Relaxed surfaces of HfO (Fm-3m)

Miller indices refer to the conventional cell with roughly a = 4.5 Å. A slab's termination, or an adsorbate's site, needn't be the most stable one. Unless it was free, the lattice is the bulk crystal's, which may come from another functional.

A (331) slab (15 Hf and 15 O atoms), relaxed in r2SCAN with the first 12 atoms held:
30
Lattice="3.2185 0 0 1.6092 7.0145 0 0 0 30.141" pbc="T T F"
Hf 1.609 3.323 12.199
O 1.609 1.108 12.721
Hf 3.218 5.907 13.243
O 3.218 3.692 13.765
Hf 3.218 1.477 14.287
O 1.609 6.276 14.809
Hf 1.609 4.061 15.332
O 1.609 1.846 15.854
Hf 3.218 6.645 16.376
O 3.218 4.43 16.898
Hf 3.218 2.215 17.42
O 0 0 17.942
O 3.218 1.652 6.843
O 1.609 4.856 7.848
Hf 1.609 2.658 7.856
Hf 1.609 6.87 7.964
O 3.218 3.118 8.914
O 1.609 1.102 9.287
Hf 3.218 5.035 9.617
O 1.609 4.158 10.505
Hf 3.218 0.614 11.012
Hf 1.609 4.646 18.468
O 1.609 1.78 19.13
Hf 3.218 6.798 19.776
O 3.218 4.668 20.233
Hf 3.218 2.669 20.416
O 3.218 0.669 21.148
O 1.609 2.94 21.762
Hf 1.609 5.245 21.826
Hf 1.609 0.612 22.736

A (111) slab (6 Hf and 6 O atoms), relaxed in r2SCAN with the first 4 atoms held:
12
Lattice="3.2185 0 0 -1.6092 2.7873 0 0 0 29.4533" pbc="T T F"
O 0 0 12.756
Hf 1.609 0.929 14.07
O 0 1.858 15.384
Hf 0 0 16.698
O 0 1.858 7.679
Hf 0 0 8.627
O 1.609 0.929 9.762
Hf 0 1.858 11.298
O 1.609 0.929 18.077
Hf 0 1.858 19.314
O 0 0 20.529
Hf 1.609 0.929 21.935

A (210) slab (30 Hf and 30 O atoms), relaxed in r2SCAN with the first 24 atoms held:
60
Lattice="5.5745 0 0 -1.8582 8.31 0 0 0 30.2665" pbc="T T F"
O 0 0 12.589
Hf 0.929 2.078 12.589
O 1.858 4.155 12.589
Hf 2.787 6.233 12.589
O 2.787 1.247 13.607
Hf 3.716 3.324 13.607
O -0.929 5.402 13.607
Hf 0 7.479 13.607
Hf 4.645 0.416 14.624
O 0 2.493 14.624
Hf 0.929 4.571 14.624
O 1.858 6.648 14.624
Hf 1.858 1.662 15.642
O 2.787 3.74 15.642
Hf 3.716 5.817 15.642
O -0.929 7.895 15.642
O 3.716 0.831 16.66
Hf 4.645 2.909 16.66
O 0 4.986 16.66
Hf 0.929 7.064 16.66
Hf 0 0 17.678
O 0.929 2.078 17.678
Hf 1.858 4.155 17.678
O 2.787 6.233 17.678
O 0.405 7.97 6.954
Hf 0.439 0.243 7.643
O 1.425 2.108 7.633
O -0.321 4.972 7.737
Hf 3.238 1.266 8.046
Hf 0.862 6.515 8.307
Hf 0.115 3.212 8.729
O 3.62 3.191 8.741
Hf 3.696 5.557 9.025
O -0.246 1.123 9.448
O 1.722 4.914 9.616
Hf -0.718 7.856 10.447
Hf 2.879 3.377 10.749
Hf 3.968 0.386 10.863
O 2.09 1.307 11.102
Hf 0.012 4.991 11.345
O 0.963 7.033 11.754
O 4.421 2.213 11.853
O 3.558 3.015 18.382
O 0.092 7.609 18.564
O 0.071 4.43 19.076
Hf 2.699 1.273 19.287
O 4.74 0.694 19.464
Hf 3.682 4.603 19.996
Hf 0.134 2.575 20.128
Hf 0.924 6.055 20.124
O 2.891 6.403 20.637
Hf 4.506 0.074 21.549
Hf 2.778 2.425 21.999
O 5.029 2.081 22.166
Hf -0.134 4.101 22.646
Hf 2.664 5.545 22.716
Hf 0.088 7.21 22.817
O 2.958 0.614 23.015
O 3.662 7.366 23.029
O 0.911 5.593 23.799
